Relaxed structures: Cmc21 Cs2Se3(010) on Fd-3m Ge(100)

1 cell of Cs2Se3(010) on 4 of Ge(100), with [100] along [011]; the film is strained by +0.6% and −2.0% in the plane and +0.7% along its normal. The learned potential PET-MAD placed the film on the substrate, for up to three pairs of terminations. DFT then relaxed up to 6 Å on each side of the interface, with the rest of the substrate held and the rest of the film rigid, and the same atoms of each slab alone.

The interface (16 Cs, 64 Ge, 8 H and 24 Se atoms), relaxed in r2SCAN+rVV10:
112
Lattice="8.0016 0 0 0 8.0016 0 0 0 60.48" pbc="T T F"
H 1.194 2.016 7.652
H 2.812 2.007 7.657
H 5.195 2.016 7.652
H 6.813 2.007 7.657
H 1.194 6.016 7.652
H 2.812 6.008 7.657
H 5.195 6.016 7.652
H 6.813 6.008 7.657
Ge 0.005 2.009 8.596
Ge 4.006 2.009 8.596
Ge 0.005 6.01 8.596
Ge 4.006 6.01 8.596
Ge 0.003 0.008 9.974
Ge 4.004 0.008 9.974
Ge 0.003 4.009 9.974
Ge 4.004 4.009 9.974
Ge 2.004 0.005 11.383
Ge 6.004 0.005 11.383
Ge 2.004 4.005 11.383
Ge 6.004 4.005 11.383
Ge 2.001 2.005 12.804
Ge 6.002 2.005 12.804
Ge 2.001 6.005 12.804
Ge 6.002 6.005 12.804
Ge 0 2 14.22
Ge 4.001 2 14.22
Ge 0 6.001 14.22
Ge 4.001 6.001 14.22
Ge 0 0 15.635
Ge 4.001 0 15.635
Ge 0 4.001 15.635
Ge 4.001 4.001 15.635
Ge 2 0 17.049
Ge 6.001 0 17.049
Ge 2 4.001 17.049
Ge 6.001 4.001 17.049
Ge 2 2 18.464
Ge 6.001 2 18.464
Ge 2 6.001 18.464
Ge 6.001 6.001 18.464
Ge 0 2 19.878
Ge 4.001 2 19.878
Ge 0 6.001 19.878
Ge 4.001 6.001 19.878
Ge 0 0 21.293
Ge 4.001 0 21.293
Ge 0 4.001 21.293
Ge 4.001 4.001 21.293
Ge 2 0 22.707
Ge 6.001 0 22.707
Ge 2 4.001 22.707
Ge 6.001 4.001 22.707
Ge 2 2 24.122
Ge 6.001 2 24.122
Ge 2 6.001 24.122
Ge 6.001 6.001 24.122
Ge 0 1.938 25.46
Ge 4 6.054 25.532
Ge 4 1.959 25.566
Ge 0 6.008 25.636
Ge 8 3.85 26.906
Ge 3.999 4.032 26.866
Ge 7.999 0.112 27.073
Ge 3.999 7.979 27.09
Ge 2.032 3.87 28.293
Ge 5.965 3.869 28.293
Ge 2.001 0.14 28.587
Ge 5.996 0.141 28.587
Ge 1.224 5.89 29.344
Ge 6.769 5.891 29.344
Ge 2.729 2.165 29.951
Ge 5.267 2.165 29.952
Se 7.997 4.888 31.208
Cs 3.996 5.802 31.678
Cs 0 0.151 31.988
Se 2.153 2.721 32.136
Se 5.84 2.717 32.138
Se 3.994 0.434 33.876
Se 5.879 7.143 34.632
Se 2.099 7.166 34.647
Cs 3.971 4.016 35.192
Cs 7.959 2.121 35.291
Cs 7.989 6.001 37.223
Cs 3.997 0.186 37.468
Se 2.097 3.193 38.287
Se 5.867 3.235 38.283
Se 3.969 4.58 38.803
Se 7.973 0.577 39.7
Se 1.871 7.233 40.216
Se 6.102 7.191 40.214
Cs 7.997 4.187 41.034
Cs 3.991 2 41.272
Cs 3.989 6.001 43.004
Cs 7.998 0.186 43.249
Se 1.866 3.235 44.064
Se 6.097 3.193 44.068
Se 7.97 4.58 44.584
Se 3.973 0.577 45.481
Se 2.102 7.191 45.995
Se 5.872 7.233 45.997
Cs 3.996 4.187 46.816
Cs 7.991 2 47.053
Cs 7.986 6.031 48.785
Cs 3.985 0.176 48.99
Se 2.093 3.217 49.901
Se 5.891 3.212 49.904
Se 3.993 4.59 50.384
Se 7.997 0.576 51.31
Se 1.882 7.197 51.759
Se 6.108 7.202 51.751
Cs 7.989 4.345 52.608
Cs 3.986 1.829 52.693

The strained slab of Cmc21 Cs2Se3(010) alone (16 Cs and 24 Se atoms), relaxed in r2SCAN+rVV10:
40
Lattice="8.0016 0 0 0 8.0016 0 0 0 34.56" pbc="T T F"
Cs 3.934 5.818 6.779
Cs 7.934 0.271 6.863
Se 1.823 3.137 7.646
Se 6.042 3.138 7.651
Se 7.935 4.518 8.1
Se 3.936 0.555 9.065
Se 5.824 7.169 9.549
Se 2.045 7.176 9.551
Cs 3.927 4.122 10.421
Cs 7.929 1.994 10.622
Cs 7.939 5.944 12.366
Cs 3.947 0.129 12.611
Se 2.046 3.136 13.43
Se 5.817 3.179 13.426
Se 3.919 4.523 13.946
Se 7.923 0.52 14.843
Se 6.052 7.134 15.357
Se 1.821 7.176 15.359
Cs 7.947 4.131 16.177
Cs 3.941 1.943 16.415
Cs 3.939 5.944 18.148
Cs 7.948 0.129 18.392
Se 6.047 3.136 19.211
Se 1.816 3.179 19.207
Se 7.92 4.523 19.727
Se 3.923 0.52 20.624
Se 2.051 7.134 21.138
Se 5.822 7.176 21.14
Cs 3.946 4.131 21.959
Cs 7.941 1.943 22.196
Cs 7.936 5.975 23.928
Cs 3.934 0.119 24.133
Se 2.043 3.16 25.044
Se 5.841 3.155 25.047
Se 3.942 4.533 25.528
Se 7.947 0.52 26.453
Se 1.832 7.141 26.902
Se 6.058 7.146 26.894
Cs 3.936 1.773 27.836
Cs 7.939 4.289 27.751
